Relaxed crystal structures

Sc5SbSe5 (C2/m), relaxed in r2SCAN:
{"group": "C2/m", "cell": {"a": 12.305, "b": 5.545, "c": 7.801, "beta": 108.23}, "sites": [["Sc", "2a", 0, 0, 0], ["Sc", "4i", 0.3316, 0, 0.6544], ["Sc", "4i", 0.3342, 0, 0.1802], ["Sb", "2b", 0, 0.5, 0], ["Se", "2d", 0, 0.5, 0.5], ["Se", "4i", 0.1647, 0, 0.3344], ["Se", "4i", 0.1714, 0, 0.8391]]}

ScHf2Sb (Cmcm), relaxed in r2SCAN:
{"group": "Cmcm", "cell": {"a": 4.237, "b": 20.394, "c": 4.251}, "sites": [["Sc", "4c", 0, 0.191, 0.25], ["Hf", "4c", 0, 0.5538, 0.25], ["Hf", "4c", 0, 0.9444, 0.25], ["Sb", "4c", 0, 0.3339, 0.25]]}

Sc5Sb4S (I4/mmm), relaxed in r2SCAN:
{"group": "I4/mmm", "cell": {"a": 4.088, "c": 28.708}, "sites": [["Sc", "2a", 0, 0, 0], ["Sc", "4e", 0, 0, 0.2011], ["Sc", "4e", 0, 0, 0.4087], ["Sb", "4e", 0, 0, 0.0985], ["Sb", "4e", 0, 0, 0.3035], ["S", "2b", 0, 0, 0.5]]}

Sc5Sb4S (I4/m), relaxed in r2SCAN:
{"group": "I4/m", "cell": {"a": 9.084, "c": 5.79}, "sites": [["S", "2a", 0, 0, 0], ["Sc", "2b", 0, 0, 0.5], ["Sc", "8h", 0.2838, 0.0989, 0], ["Sb", "8h", 0.1975, 0.4061, 0]]}

Sc5SbSe4 (Immm), relaxed in r2SCAN:
{"group": "Immm", "cell": {"a": 3.924, "b": 5.564, "c": 19.598}, "sites": [["Sc", "2a", 0, 0, 0], ["Sc", "4i", 0, 0, 0.1993], ["Sc", "4i", 0, 0, 0.3931], ["Sb", "2d", 0.5, 0, 0.5], ["Se", "4j", 0.5, 0, 0.101], ["Se", "4j", 0.5, 0, 0.2967]]}

Sc5SbSe4 (Immm), relaxed in PBEsol:
{"group": "Immm", "cell": {"a": 3.87, "b": 5.501, "c": 19.359}, "sites": [["Sc", "2a", 0, 0, 0], ["Sc", "4i", 0, 0, 0.1989], ["Sc", "4i", 0, 0, 0.3919], ["Sb", "2d", 0.5, 0, 0.5], ["Se", "4j", 0.5, 0, 0.1004], ["Se", "4j", 0.5, 0, 0.2961]]}

Sc5SbSe5 (Cm), relaxed in r2SCAN:
{"group": "Cm", "cell": {"a": 6.723, "b": 11.717, "c": 6.715, "beta": 108.72}, "sites": [["Sc", "2a", 0, 0.5, 0.5], ["Sc", "4b", 0.0038, 0.3302, -0.0002], ["Sc", "4b", -0.005, 0.1672, 0.4922], ["Sb", "2a", 0.2341, 0, 0.7656], ["Se", "2a", 0.7478, 0, 0.2439], ["Se", "4b", 0.2442, 0.3319, 0.7428], ["Se", "4b", 0.7517, 0.3337, 0.2494]]}

Sc6SbSe5 (C2/m), relaxed in r2SCAN:
{"group": "C2/m", "cell": {"a": 6.776, "b": 11.738, "c": 6.789, "beta": 109.53}, "sites": [["Sc", "4i", 0.2569, 0, 0.7422], ["Sc", "8j", 0.2417, 0.329, 0.7393], ["Sb", "2a", 0, 0, 0], ["Se", "2d", 0, 0.5, 0.5], ["Se", "4g", 0, 0.3326, 0], ["Se", "4h", 0, 0.1634, 0.5]]}

ScHf2Sb (P42/mmc), relaxed in r2SCAN:
{"group": "P4_2/mmc", "cell": {"a": 5.573, "c": 5.587}, "sites": [["Sc", "2e", 0, 0, 0.25], ["Sb", "2c", 0, 0.5, 0], ["Hf", "4k", 0.2533, 0.5, 0.5]]}

ScHf2Sb (Cmcm), relaxed in r2SCAN:
{"group": "Cmcm", "cell": {"a": 4.126, "b": 20.544, "c": 4.204}, "sites": [["Hf", "4c", 0, 0.1962, 0.25], ["Sc", "4c", 0, 0.5591, 0.25], ["Hf", "4c", 0, 0.9459, 0.25], ["Sb", "4c", 0, 0.3361, 0.25]]}
